Relaxed structures: P63/mmc Ti(0001) on I4/mmm In(101)

9 cells of Ti(0001) on 7 of In(101), with [2-1-10] along [15-1]; the film is strained by +0.2% and −0.5% in the plane and +0.2% along its normal. The learned potential PET-MAD placed the film on the substrate, for up to three pairs of terminations. DFT then relaxed up to 6 Å on each side of the interface, with the rest of the substrate held and the rest of the film rigid, and the same atoms of each slab alone.

The interface (In35Ti45), relaxed in r2SCAN+rVV10:
80
Lattice="-8.2675 2.8819 0 -6.614 -5.7638 0 0 0 35.84" pbc="T T F"
In -8.268 -4.714 6.852
In -13.228 -1.832 6.852
In -9.921 -1.832 6.852
In -6.614 -1.832 6.852
In -3.307 -1.832 6.852
In -8.268 1.05 6.852
In -4.96 1.05 6.852
In -6.614 -5.7 9.559
In -11.574 -2.818 9.559
In -8.267 -2.818 9.559
In -4.96 -2.818 9.559
In -9.921 0.064 9.559
In -6.614 0.064 9.559
In -3.307 0.064 9.559
In -9.921 -3.795 12.19
In -6.614 -3.795 12.19
In -11.575 -0.913 12.19
In -8.268 -0.913 12.19
In -4.96 -0.913 12.19
In -1.653 -0.913 12.19
In -6.614 1.969 12.19
In -8.242 -4.726 14.822
In -6.638 -1.908 14.84
In -3.443 -1.946 14.843
In -8.313 0.871 14.842
In -13.266 -2.063 14.93
In -4.883 0.999 14.928
In -10.046 -1.88 14.954
In -5.269 -3.222 17.413
In -8.3 -2.417 17.425
In -6.115 -0.182 17.436
In -10.395 0.205 17.445
In -2.843 0.31 17.447
In -8.132 2.318 17.454
In -11.498 -2.938 17.746
Ti -5.996 -4.779 19.893
Ti -8.899 -3.825 19.901
Ti -3.82 -2.899 19.904
Ti -6.592 -1.919 19.875
Ti -9.375 -1.016 19.888
Ti -1.631 -0.944 19.92
Ti -4.432 0.041 19.897
Ti -7.109 1.022 19.916
Ti -11.594 -2.858 20.428
Ti -7.158 -3.527 22.116
Ti -4.907 -1.579 22.134
Ti -7.699 -0.599 22.125
Ti -10.439 0.29 22.142
Ti -2.765 0.367 22.152
Ti -8.179 2.289 22.155
Ti -9.782 -2.511 22.272
Ti -12.733 -1.475 22.271
Ti -5.506 1.177 22.273
Ti -6.048 -4.787 24.506
Ti -8.804 -3.827 24.506
Ti -11.56 -2.866 24.506
Ti -3.844 -2.866 24.506
Ti -6.599 -1.906 24.506
Ti -9.355 -0.945 24.506
Ti -1.639 -0.945 24.506
Ti -4.395 0.016 24.506
Ti -7.151 0.976 24.506
Ti -7.14 -3.498 26.865
Ti -9.896 -2.537 26.865
Ti -12.652 -1.576 26.865
Ti -4.936 -1.576 26.865
Ti -7.691 -0.616 26.865
Ti -10.447 0.345 26.865
Ti -2.731 0.345 26.865
Ti -5.487 1.305 26.865
Ti -8.243 2.266 26.865
Ti -6.04 -4.783 29.039
Ti -8.796 -3.822 29.039
Ti -11.552 -2.861 29.039
Ti -3.836 -2.861 29.039
Ti -6.591 -1.901 29.039
Ti -9.347 -0.94 29.039
Ti -1.631 -0.94 29.039
Ti -4.387 0.021 29.039
Ti -7.143 0.981 29.039

The strained slab of P63/mmc Ti(0001) alone (Ti45), relaxed in r2SCAN+rVV10:
45
Lattice="-8.2675 2.8819 0 -6.614 -5.7638 0 0 0 22.4" pbc="T T F"
Ti -6.031 -4.797 6.685
Ti -8.785 -3.835 6.685
Ti -11.541 -2.873 6.686
Ti -3.825 -2.872 6.685
Ti -6.581 -1.914 6.689
Ti -9.338 -0.951 6.686
Ti -1.621 -0.952 6.688
Ti -4.375 0.008 6.685
Ti -7.133 0.968 6.686
Ti -7.135 -3.511 8.842
Ti -9.889 -2.55 8.841
Ti -12.647 -1.587 8.84
Ti -4.929 -1.588 8.842
Ti -7.687 -0.628 8.841
Ti -10.442 0.332 8.842
Ti -2.726 0.333 8.842
Ti -5.482 1.292 8.84
Ti -8.236 2.253 8.842
Ti -6.057 -4.804 11.201
Ti -8.813 -3.843 11.201
Ti -11.569 -2.882 11.201
Ti -3.852 -2.882 11.201
Ti -6.608 -1.922 11.201
Ti -9.364 -0.961 11.201
Ti -1.648 -0.961 11.201
Ti -4.404 0 11.201
Ti -7.159 0.96 11.201
Ti -7.149 -3.514 13.56
Ti -9.905 -2.553 13.56
Ti -12.661 -1.593 13.56
Ti -4.944 -1.593 13.56
Ti -7.7 -0.632 13.56
Ti -10.456 0.329 13.56
Ti -2.74 0.329 13.56
Ti -5.495 1.289 13.56
Ti -8.251 2.25 13.56
Ti -6.049 -4.799 15.735
Ti -8.805 -3.838 15.735
Ti -11.56 -2.877 15.735
Ti -3.844 -2.877 15.735
Ti -6.6 -1.917 15.735
Ti -9.356 -0.956 15.735
Ti -1.639 -0.956 15.735
Ti -4.395 0.004 15.735
Ti -7.151 0.965 15.735
